Relaxed point defects in Ba2ZnGa (P21/m)

Each is one defect in a periodic cell, named by the atoms that it adds and removes. Nearby atoms may have rearranged, and its site needn't be the most stable one. Unless it was free, the lattice is the bulk crystal's, which may come from another functional.

One interstitial Br atom (Ba32BrGa16Zn16, net moment 7.3 μB), relaxed in r2SCAN with the lattice free:
65
Lattice="-10.7748 0 -9.9494 12.2321 -9.339 0.1598 -12.2321 -9.339 -0.1598" pbc="T T T"
Ba -15.344 -5.689 -9.375
Ba -9.257 -15.149 -9.207
Ba -3.111 -10.658 -9.215
Ba -9.257 -10.538 -9.207
Ba -15.428 -9.822 -9.231
Ba -9.224 -5.813 -9.23
Ba -9.224 -1.195 -9.23
Ba -3.196 -6.525 -9.071
Br -15.451 -12.843 -8.966
Ga -12.263 -15.22 -7.659
Ga -18.491 -10.501 -7.708
Ga -12.263 -10.466 -7.659
Ga -12.297 -5.834 -7.68
Ga -6.156 -15.197 -7.64
Ga -6.156 -10.489 -7.64
Ga -0.065 -10.513 -7.521
Ga -6.259 -5.846 -7.549
Zn -6.955 -17.491 -7.26
Zn -6.955 -12.843 -7.329
Zn -0.825 -12.843 -7.269
Zn -6.955 -8.195 -7.26
Zn -13.043 -8.147 -7.273
Zn -7.051 -3.504 -7.165
Zn -12.878 -12.843 -7.082
Zn -0.811 -8.2 -7.113
Ba -3.887 -12.843 -5.982
Ba -9.965 -12.843 -5.793
Ba -16.173 -8.113 -5.821
Ba -9.993 -8.142 -5.831
Ba -10.092 -3.504 -5.798
Ba -3.941 -8.234 -5.661
Ba 2.239 -8.205 -5.671
Ba -3.944 -3.504 -5.709
Ba -12.963 -10.475 -4.311
Ba -6.843 -15.166 -4.22
Ba -6.843 -10.521 -4.22
Ba -0.731 -5.872 -4.151
Ba -6.927 -5.841 -4.202
Ba -0.817 -15.147 -4.12
Ba -0.817 -10.54 -4.12
Ba 5.305 -10.506 -4.042
Ga -4.558 -12.843 -2.761
Zn -9.925 -10.501 -2.765
Zn -3.853 -5.817 -2.777
Zn -3.853 -1.191 -2.777
Zn -10.007 -5.821 -2.74
Zn -3.861 -15.203 -2.612
Zn -3.861 -10.483 -2.612
Zn 2.225 -10.526 -2.58
Zn 2.307 -5.846 -2.605
Ga -10.761 -8.174 -2.488
Ga 1.378 -12.843 -2.256
Ga 1.471 -8.173 -2.329
Ga -4.63 -8.132 -2.348
Ga -4.622 -3.504 -2.295
Ga 7.602 -8.215 -2.188
Ga 1.609 -3.504 -2.234
Ba -7.78 -8.118 -0.844
Ba -1.515 -3.504 -0.777
Ba -1.51 -17.531 -0.735
Ba -7.481 -12.843 -0.718
Ba 4.501 -12.843 -0.681
Ba -1.51 -8.155 -0.735
Ba 4.452 -8.229 -0.684
Ba -1.786 -12.843 -0.621
